Relaxed structures from a DFT study of interstitial O in amorphous In-Ga-Zn oxide (In:Ga:Zn = 3:2:1)

They can include metastable forms and reference structures, such as a clean host or a free molecule. Learned potentials proposed many of the starting structures, and made any amorphous part.

A periodic cell (Ga24In36O103Zn12, charge -1, net moment 1 μB), relaxed in HSE06:
175
Lattice="13.0773 0 0 0 13.0773 0 0 0 13.0773" pbc="T T T"
In 1.11 3.98 0.204
O 5.333 6.581 0.398
In 10.545 9.371 0.623
Ga 11.835 1.375 0.694
O 2.679 5.393 0.69
O 0.814 10.412 0.757
In 8.736 12.786 0.751
In 8.912 5.11 0.895
O 12.553 8.132 1.015
O 2.844 12.304 1.017
O 2.057 2.302 1.094
O 3.073 8.851 1.155
O 4.905 1.283 1.404
O 7.644 11.15 1.366
O 0.024 0.259 1.542
Zn 7.638 8.376 1.516
In 6.763 2.333 1.639
O 5.266 3.91 1.605
Ga 1.179 8.781 1.76
O 0.2 4.585 2.008
O 11.297 2.452 2.102
O 10.434 5.768 2.147
O 7.8 6.51 2.116
O 8.407 3.534 2.18
O 10.933 10.853 2.172
In 3.654 2.728 2.337
In 5.87 5.787 2.332
In 12.372 6.428 2.293
O 6.036 9.212 2.328
Zn 4.23 12.736 2.277
O 9.511 8.638 2.392
In 12.887 11.383 2.392
O 8.861 0.725 2.521
Ga 2.579 5.806 2.493
O 1.296 7.099 2.641
Ga 4.298 8.595 2.591
Ga 9.621 2.345 2.876
O 4.139 6.786 3.003
Zn 1.175 0.848 3.068
Ga 12.563 3.386 3.16
Ga 6.829 10.805 3.182
O 0.713 9.694 3.309
O 5.782 12.352 3.324
O 3.092 0.843 3.527
O 2.902 4.296 3.54
Ga 9.938 10.041 3.556
In 9.546 6.85 3.684
O 6.491 2.161 3.782
O 8.553 11.13 3.95
O 0.684 2.377 4.03
O 3.685 9.463 4.063
O 0.578 12.318 4.172
O 6.07 5.005 4.252
O 11.764 6.978 4.266
Zn 9.178 12.935 4.313
Ga 6.198 0.558 4.597
O 11.605 4.019 4.555
O 10.965 0.472 4.71
O 9.258 2.521 4.653
Zn 12.693 8.695 4.721
Zn 2.034 10.4 4.701
In 7.567 3.724 4.82
O 11.037 9.709 4.963
O 6.3 10.287 5.001
Zn 2.033 3.339 5.104
O 8.732 8.214 5.135
O 8.594 5.609 5.25
Ga 3.159 0.288 5.29
In 4.5 5.655 5.399
Ga 4.961 9.146 5.408
O 5.739 7.462 5.477
Ga 12.414 12.746 5.455
O 7.665 0.047 5.686
O 4.848 0.756 5.799
In 10.979 2.345 5.84
Ga 7.466 7.089 5.832
In 11.977 5.508 5.928
O 2.893 11.701 5.942
O 2.823 6.601 5.974
O 0.896 9.484 6.014
O 3.807 3.743 6.152
O 2.322 1.557 6.361
Zn 7.275 11.138 6.401
O 0.855 3.815 6.684
In 10.045 8.98 6.687
O 12.62 1.147 6.753
O 12.044 11.597 6.804
O 0.255 6.646 6.897
Zn 2.3 8.224 6.863
O 3.985 9.364 6.931
O 7.974 3.412 6.953
O 10.931 3.996 7.146
Zn 1.807 5.427 7.13
O 10.726 6.933 7.173
O 5.246 4.951 7.335
In 8.093 1.235 7.372
In 4.137 2.066 7.41
In 9.311 5.302 7.398
O 8.697 10.359 7.431
Ga 3.921 11.203 7.441
Ga 0.93 2.145 7.454
O 10.137 1.317 7.647
O 7.794 6.747 7.649
Ga 0.187 10.291 7.559
O 5.755 11.431 7.81
O 6.127 1.69 8.089
O 11.727 9.245 8.093
Zn 6.514 3.659 8.189
Ga 12.478 7.52 8.248
O 3.805 0.049 8.433
In 11.864 12.931 8.446
O 1.158 8.714 8.461
O 0.603 11.675 8.798
Ga 5.744 13.004 8.845
O 2.373 5.934 8.875
O 7.809 12.883 8.947
In 10.442 2.803 9.114
O 3.785 3.207 9.142
O 1.076 1.524 9.204
In 4.329 5.399 9.199
O 5.331 7.45 9.238
O 3.401 10.589 9.189
Ga 6.984 6.713 9.296
O 9.669 4.832 9.437
In 8.575 10.969 9.44
O 6.501 4.888 9.684
In 5.081 9.44 9.712
O 10.699 11.758 9.807
In 2.224 12.559 9.765
O 12.199 3.682 9.883
O 12.463 6.732 9.927
O 9.541 9.213 10.023
Zn 11.337 9.867 10.018
O 8.58 2.491 10.145
O 11.553 1.127 10.17
In 1.982 9.244 10.263
O 6.842 10.12 10.431
O 5.817 0.3 10.633
Ga 0.015 2.265 10.63
In 1.455 5.568 10.612
Ga 3.245 2.59 10.76
O 8.023 6.756 10.786
In 7.811 0.802 10.943
In 11.27 5.262 10.855
In 8.193 4.445 10.961
O 12.976 9.447 10.981
O 1.653 3.486 11.178
O 3.815 5.52 11.237
O 2.862 0.792 11.355
Ga 9.02 8.138 11.369
O 1.982 11.062 11.419
O 3.934 9.034 11.494
Ga 11.155 12.619 11.456
O 1.725 7.507 11.567
O 8.522 12.065 11.728
O 13.075 12.715 11.821
O 4.615 2.722 11.964
In 12.715 7.621 12.024
O 9.899 4.672 12.227
O 13.023 5.467 12.172
Ga 0.148 10.889 12.172
O 10.615 7.732 12.256
In 7.008 10.701 12.448
O 11.284 10.874 12.402
In 4.997 0.654 12.481
O 12.937 2.248 12.563
In 5.164 4.607 12.62
In 3.572 7.199 12.591
O 7.234 4.35 12.784
O 5.17 11.596 12.807
O 10.47 0.542 12.911
O 8.329 9.031 12.861
In 3.354 10.617 12.939
O 7.255 1.11 13.046
In 1.565 0.557 13.062

A periodic cell (Ga24In36O103Zn12, charge -2), relaxed in r2SCAN:
175
Lattice="13.0773 0 0 0 13.0773 0 0 0 13.0773" pbc="T T T"
In 1.131 3.991 0.203
O 5.386 6.592 0.357
O 2.679 5.445 0.638
In 10.538 9.364 0.619
Ga 11.821 1.391 0.692
O 0.81 10.433 0.752
In 8.752 12.762 0.766
In 8.919 5.106 0.926
O 12.532 8.162 1.013
O 2.84 12.324 1.015
O 2.057 2.297 1.103
O 3.07 8.873 1.145
O 4.914 1.29 1.401
O 7.669 11.113 1.384
O 0.012 0.271 1.538
Zn 7.648 8.374 1.526
In 6.774 2.38 1.596
O 5.253 3.936 1.582
Ga 1.176 8.801 1.748
O 0.172 4.58 1.991
O 11.274 2.455 2.106
O 7.802 6.517 2.143
O 10.437 5.768 2.169
O 10.897 10.889 2.167
O 8.407 3.561 2.273
In 12.373 6.44 2.291
O 6.04 9.212 2.325
Zn 4.237 12.734 2.263
In 3.673 2.734 2.357
In 5.858 5.801 2.351
O 9.518 8.633 2.408
In 12.869 11.397 2.396
O 8.845 0.712 2.537
Ga 2.592 5.835 2.454
O 1.293 7.119 2.621
Ga 4.293 8.619 2.587
Ga 9.614 2.324 2.91
Zn 1.188 0.87 3.035
O 4.133 6.818 2.95
Ga 12.549 3.391 3.159
Ga 6.825 10.791 3.196
O 0.692 9.694 3.308
O 5.782 12.343 3.305
O 2.82 4.304 3.436
O 3.089 0.839 3.523
Ga 9.939 10.047 3.566
In 9.549 6.847 3.724
O 6.457 2.162 3.762
O 8.542 11.12 3.982
O 0.644 2.356 4.052
O 3.674 9.466 4.072
O 0.615 12.322 4.167
O 6.049 4.978 4.257
O 11.78 6.958 4.286
Zn 9.17 12.927 4.336
O 11.547 4.008 4.539
Ga 6.185 0.556 4.581
O 10.977 0.442 4.672
O 9.226 2.449 4.694
Zn 12.697 8.664 4.737
Zn 2.018 10.4 4.683
In 7.565 3.719 4.816
O 11.047 9.697 4.962
O 6.273 10.29 5.015
Zn 2.022 3.322 5.053
O 8.72 8.221 5.161
Ga 3.129 0.272 5.289
O 8.582 5.609 5.288
Ga 4.945 9.119 5.423
Ga 12.432 12.736 5.442
O 5.744 7.45 5.462
In 4.563 5.551 5.583
O 7.644 0.034 5.687
O 4.835 0.726 5.791
In 10.981 2.318 5.842
Ga 7.455 7.097 5.896
O 2.891 11.669 5.926
O 3.634 3.701 6.022
In 12.032 5.448 5.955
O 2.867 6.608 5.978
O 0.901 9.471 6.003
O 2.271 1.448 6.423
Zn 7.271 11.134 6.401
O 12.605 1.133 6.743
O 0.765 3.819 6.675
In 10.044 8.965 6.705
O 12.041 11.578 6.782
O 0.305 6.659 6.87
Zn 2.297 8.194 6.871
O 7.988 3.419 6.98
O 3.996 9.349 6.969
Zn 1.848 5.375 7.069
O 10.928 3.965 7.165
O 10.771 6.907 7.179
In 4.123 2.139 7.324
In 8.08 1.252 7.37
Ga 0.912 2.148 7.448
O 5.48 5.147 7.44
In 9.316 5.304 7.413
O 8.706 10.383 7.425
Ga 3.912 11.215 7.431
Ga 0.193 10.287 7.548
O 10.137 1.282 7.648
O 7.888 6.853 7.713
O 5.754 11.393 7.847
O 6.103 1.712 8.077
O 11.731 9.239 8.089
Zn 6.508 3.694 8.218
Ga 12.495 7.505 8.229
O 3.811 0.056 8.406
In 11.849 12.928 8.433
O 1.161 8.719 8.451
O 2.357 5.947 8.826
O 0.588 11.669 8.797
Ga 5.722 13.025 8.83
O 7.794 12.887 8.939
In 10.451 2.805 9.108
O 3.759 3.235 9.097
In 4.337 5.44 9.146
O 1.053 1.513 9.205
O 3.376 10.622 9.183
Ga 6.978 6.663 9.311
O 5.352 7.473 9.287
In 8.576 10.97 9.446
O 9.678 4.838 9.461
In 5.104 9.484 9.639
In 2.219 12.584 9.741
O 6.51 4.848 9.807
O 10.694 11.747 9.8
O 12.216 3.7 9.886
O 12.488 6.733 9.918
O 9.555 9.194 10.009
Zn 11.345 9.856 10.003
O 8.588 2.476 10.136
O 11.535 1.134 10.177
In 1.999 9.264 10.252
O 6.863 10.111 10.442
O 5.809 0.27 10.633
Ga 0.013 2.271 10.634
In 1.468 5.57 10.588
Ga 3.263 2.608 10.727
O 8.02 6.727 10.825
In 7.813 0.785 10.943
In 11.271 5.28 10.877
In 8.213 4.412 11.003
O 12.978 9.464 10.967
O 1.661 3.479 11.172
O 3.803 5.528 11.198
O 2.876 0.809 11.343
Ga 9.026 8.116 11.357
O 1.976 11.093 11.42
Ga 11.133 12.626 11.449
O 3.959 9.071 11.473
O 1.74 7.529 11.55
O 8.547 12.041 11.726
O 13.059 12.733 11.804
O 4.643 2.733 11.928
In 12.733 7.632 12.016
O 13.035 5.479 12.179
O 10.623 7.685 12.238
Ga 0.145 10.906 12.161
O 9.927 4.618 12.267
O 11.279 10.883 12.403
In 4.985 0.66 12.476
In 7.01 10.681 12.46
O 12.931 2.261 12.566
In 5.192 4.627 12.577
In 3.603 7.219 12.561
O 10.456 0.559 12.905
O 7.259 4.253 12.857
O 8.361 9.016 12.869
In 3.36 10.629 12.932
O 5.188 11.606 12.857
In 1.557 0.569 13.044
O 7.266 1.09 13.043

A periodic cell (Ga24In36O103Zn12, charge -2), relaxed in HSE06:
175
Lattice="13.0773 0 0 0 13.0773 0 0 0 13.0773" pbc="T T T"
In 1.11 3.985 0.199
O 5.356 6.57 0.367
O 2.637 5.458 0.63
In 10.542 9.374 0.622
Ga 11.836 1.38 0.699
O 0.8 10.426 0.759
In 8.734 12.801 0.755
In 8.916 5.111 0.916
O 12.549 8.139 1.004
O 2.846 12.313 1.006
O 2.057 2.302 1.069
O 3.064 8.878 1.145
O 4.899 1.297 1.397
O 7.659 11.156 1.368
O 0.027 0.263 1.54
Zn 7.635 8.362 1.511
In 6.757 2.373 1.615
O 5.254 3.926 1.579
Ga 1.172 8.793 1.751
O 0.139 4.582 1.967
O 11.293 2.441 2.116
O 7.784 6.505 2.133
O 8.419 3.531 2.198
O 10.422 5.785 2.164
O 10.931 10.847 2.179
In 3.647 2.737 2.329
In 12.363 6.439 2.291
O 6.038 9.226 2.305
Zn 4.229 12.748 2.272
Ga 2.585 5.842 2.446
In 5.848 5.784 2.357
O 9.504 8.635 2.396
In 12.881 11.39 2.397
O 8.882 0.707 2.535
O 1.283 7.114 2.632
Ga 4.299 8.617 2.571
Ga 9.62 2.332 2.893
O 4.132 6.817 2.927
Zn 1.177 0.847 3.07
Ga 12.563 3.39 3.158
Ga 6.828 10.8 3.182
O 0.709 9.699 3.309
O 5.784 12.347 3.309
O 2.807 4.299 3.401
O 3.086 0.829 3.531
Ga 9.935 10.035 3.561
In 9.533 6.852 3.707
O 6.502 2.154 3.764
O 0.673 2.371 4.036
O 8.549 11.119 3.958
O 3.692 9.453 4.06
O 0.568 12.325 4.173
O 6.053 4.979 4.265
O 11.765 6.973 4.271
Zn 9.175 12.924 4.327
Ga 6.192 0.557 4.582
O 11.597 4.015 4.552
O 10.959 0.467 4.717
O 9.251 2.516 4.669
Zn 12.691 8.688 4.724
Zn 2.046 10.369 4.704
In 7.562 3.722 4.831
O 11.033 9.698 4.967
O 6.291 10.273 4.997
Zn 2.044 3.328 5.062
O 8.723 8.209 5.154
Ga 3.148 0.267 5.301
O 8.585 5.608 5.277
Ga 4.962 9.111 5.407
O 5.745 7.436 5.468
Ga 12.414 12.751 5.462
In 4.567 5.529 5.608
O 7.657 0.046 5.682
O 4.849 0.722 5.791
In 10.974 2.342 5.85
O 3.721 3.631 5.942
In 11.989 5.491 5.933
Ga 7.459 7.087 5.882
O 2.908 11.664 5.928
O 2.87 6.569 6.022
O 0.9 9.461 6.013
O 2.29 1.423 6.449
Zn 7.261 11.136 6.396
O 0.825 3.791 6.693
In 10.038 8.97 6.696
O 12.596 1.143 6.765
O 12.053 11.59 6.803
O 0.268 6.639 6.89
Zn 2.313 8.19 6.879
O 3.993 9.348 6.933
O 7.975 3.412 6.972
O 10.927 3.994 7.148
Zn 1.803 5.387 7.121
O 10.745 6.925 7.168
In 4.132 2.138 7.319
In 8.073 1.247 7.367
In 9.314 5.306 7.411
O 8.7 10.372 7.421
Ga 3.929 11.193 7.44
Ga 0.928 2.128 7.459
O 5.448 5.133 7.465
O 10.121 1.311 7.648
Ga 0.194 10.28 7.553
O 7.87 6.821 7.697
O 5.763 11.427 7.815
O 6.101 1.706 8.073
O 11.726 9.242 8.087
Zn 6.506 3.693 8.223
Ga 12.481 7.513 8.239
O 3.807 0.022 8.427
O 1.155 8.712 8.459
In 11.871 12.923 8.451
O 0.606 11.66 8.801
Ga 5.718 13.026 8.829
O 2.357 5.936 8.867
O 7.801 12.896 8.943
In 10.439 2.791 9.112
O 3.761 3.219 9.097
O 1.055 1.499 9.218
In 4.334 5.433 9.165
O 3.406 10.57 9.19
Ga 6.978 6.658 9.302
O 5.356 7.469 9.302
O 9.681 4.821 9.444
In 8.571 10.979 9.428
In 5.1 9.452 9.723
In 2.227 12.572 9.748
O 6.524 4.851 9.806
O 10.697 11.755 9.804
O 12.198 3.667 9.877
O 12.437 6.757 9.925
O 9.537 9.226 10.022
Zn 11.336 9.862 10.008
O 11.542 1.118 10.175
O 8.608 2.483 10.178
In 1.983 9.26 10.257
O 6.85 10.155 10.441
O 5.811 0.311 10.625
Ga 0.01 2.257 10.635
In 1.51 5.568 10.636
Ga 3.256 2.598 10.728
In 11.287 5.257 10.843
O 8.041 6.748 10.793
In 7.804 0.799 10.939
In 8.228 4.435 10.994
O 12.973 9.463 10.978
O 1.66 3.476 11.175
O 3.81 5.527 11.21
O 2.874 0.8 11.347
Ga 9.019 8.139 11.363
O 1.982 11.077 11.416
O 3.949 9.052 11.508
Ga 11.142 12.623 11.457
O 1.733 7.532 11.553
O 8.534 12.078 11.735
O 13.071 12.726 11.821
O 4.628 2.738 11.934
In 12.718 7.626 12.006
O 13.037 5.474 12.148
O 9.928 4.694 12.249
Ga 0.144 10.901 12.17
O 10.619 7.755 12.254
O 11.281 10.888 12.408
In 4.989 0.669 12.472
In 7.019 10.71 12.458
O 12.923 2.259 12.562
In 5.204 4.622 12.575
In 3.587 7.208 12.581
O 7.263 4.305 12.826
O 5.18 11.612 12.812
O 10.47 0.55 12.916
O 8.328 9.029 12.862
In 3.364 10.63 12.928
O 7.252 1.116 13.049
In 1.566 0.561 13.05

A periodic cell (Ga24In36O102Zn12), relaxed in r2SCAN:
174
Lattice="13.0773 0 0 0 13.0773 0 0 0 13.0773" pbc="T T T"
In 1.124 3.95 0.238
O 5.351 6.607 0.414
In 10.532 9.351 0.584
Ga 11.814 1.348 0.664
O 0.838 10.403 0.726
O 2.785 5.242 0.765
In 8.758 12.707 0.753
In 8.908 5.105 0.866
O 12.536 8.155 1.007
O 3.096 8.833 1.147
O 2.828 12.296 1.083
O 2.034 2.256 1.2
O 4.924 1.275 1.405
O 7.632 11.079 1.365
O 13.071 0.241 1.531
Zn 7.637 8.406 1.507
In 6.791 2.327 1.602
O 5.289 3.92 1.655
Ga 1.192 8.777 1.734
O 11.26 2.483 2.024
O 0.289 4.579 2.079
O 10.463 5.738 2.11
O 7.826 6.526 2.103
O 10.896 10.898 2.12
O 8.399 3.568 2.227
In 5.894 5.819 2.345
In 12.393 6.422 2.261
Zn 4.25 12.732 2.289
In 3.695 2.733 2.372
O 9.518 8.649 2.367
O 6.033 9.18 2.368
In 12.876 11.367 2.371
O 8.848 0.704 2.506
Ga 2.595 5.767 2.533
O 1.326 7.085 2.594
Ga 4.283 8.594 2.62
Ga 9.616 2.322 2.847
Zn 1.225 0.847 2.995
Ga 12.5 3.373 3.117
O 4.137 6.772 3.066
Ga 6.834 10.801 3.19
O 0.723 9.683 3.286
O 5.789 12.362 3.351
O 3.12 0.908 3.544
Ga 9.945 10.062 3.53
In 9.572 6.864 3.639
O 2.964 4.302 3.734
O 6.503 2.181 3.754
O 0.538 2.277 4.023
O 8.561 11.149 3.953
O 3.661 9.481 4.087
O 0.663 12.29 4.142
O 11.781 7.014 4.232
O 6.083 5.011 4.278
Zn 9.227 12.941 4.322
O 11.6 4.053 4.53
Ga 6.255 0.585 4.594
O 9.303 2.469 4.638
O 11.028 0.465 4.673
In 7.642 3.735 4.737
Zn 12.726 8.717 4.712
Zn 2.018 10.528 4.663
O 11.073 9.746 4.924
Zn 1.792 3.364 4.995
O 6.315 10.295 5.009
O 8.75 8.253 5.097
O 8.634 5.629 5.202
Ga 3.229 0.419 5.315
In 4.514 5.695 5.377
Ga 4.962 9.177 5.418
Ga 12.489 12.754 5.418
O 5.738 7.477 5.514
O 7.702 0.054 5.692
O 4.917 0.915 5.806
In 11.053 2.348 5.815
Ga 7.495 7.117 5.785
In 11.955 5.567 5.894
O 2.913 11.822 5.931
O 2.847 6.593 6.014
O 0.942 9.538 5.988
O 2.481 1.852 6.315
Zn 7.309 11.157 6.387
O 12.745 1.165 6.714
O 0.882 3.876 6.666
In 10.075 9.013 6.658
O 0.255 6.732 6.838
Zn 2.318 8.273 6.832
O 12.071 11.615 6.768
O 8.038 3.43 6.892
O 3.996 9.41 6.952
O 10.98 4.007 7.14
O 4.838 4.371 7.103
Zn 1.744 5.51 7.166
O 10.726 6.953 7.167
In 8.151 1.248 7.39
In 9.331 5.306 7.383
O 8.71 10.368 7.418
Ga 3.918 11.28 7.425
Ga 1.006 2.2 7.473
In 4.249 2.161 7.48
Ga 0.21 10.318 7.543
O 10.214 1.32 7.623
O 7.752 6.699 7.596
O 5.766 11.432 7.803
Zn 6.542 3.739 8.002
O 6.204 1.713 8.148
O 11.748 9.272 8.076
Ga 12.504 7.55 8.254
O 3.834 0.11 8.404
O 1.181 8.72 8.44
In 11.889 12.957 8.417
O 0.616 11.695 8.789
Ga 5.786 13.009 8.841
O 2.373 5.957 8.885
O 7.842 12.868 8.938
In 10.482 2.834 9.106
In 4.31 5.308 9.142
O 5.275 7.416 9.121
O 1.1 1.544 9.205
O 3.659 3.196 9.183
O 3.382 10.657 9.163
Ga 6.949 6.731 9.251
O 9.664 4.853 9.433
In 8.59 10.947 9.444
O 6.447 4.886 9.535
In 5.078 9.448 9.567
O 10.713 11.759 9.776
In 2.247 12.567 9.761
O 12.235 3.727 9.903
O 12.511 6.721 9.918
O 9.566 9.167 9.989
Zn 11.346 9.868 10.007
O 8.589 2.48 10.09
O 11.569 1.148 10.163
In 2.012 9.247 10.25
O 6.846 10.045 10.386
O 5.842 0.241 10.64
Ga 0.022 2.283 10.64
In 1.46 5.561 10.637
Ga 3.228 2.561 10.816
O 7.959 6.728 10.763
In 7.849 0.783 10.939
In 8.143 4.42 10.917
In 11.253 5.299 10.889
O 12.995 9.44 10.942
O 1.652 3.478 11.227
O 3.818 5.525 11.226
Ga 9.012 8.092 11.329
O 2.873 0.768 11.386
O 3.968 9.062 11.427
O 1.991 11.072 11.418
Ga 11.16 12.613 11.422
O 1.749 7.514 11.601
O 8.523 12.002 11.706
O 13.07 12.709 11.801
O 4.627 2.706 11.979
In 12.729 7.63 12.018
Ga 0.155 10.88 12.142
O 9.867 4.595 12.202
O 13.028 5.473 12.227
O 10.607 7.633 12.209
In 6.982 10.654 12.409
O 11.285 10.842 12.354
In 5.025 0.632 12.485
In 3.637 7.25 12.54
O 12.954 2.227 12.576
In 5.099 4.605 12.673
O 7.198 4.314 12.768
O 8.347 8.999 12.831
O 10.448 0.524 12.871
O 5.172 11.581 12.854
O 7.281 1.068 13.034
In 3.344 10.62 12.954
In 1.558 0.532 13.074
